Relaxed crystal structures

ZrGe2 (Cmcm), relaxed in HSE06:
{"group": "Cmcm", "cell": {"a": 3.806, "b": 15.105, "c": 3.768}, "sites": [["Zr", "4c", 0, 0.1057, 0.25], ["Ge", "4c", 0, 0.4415, 0.25], ["Ge", "4c", 0, 0.7498, 0.25]]}
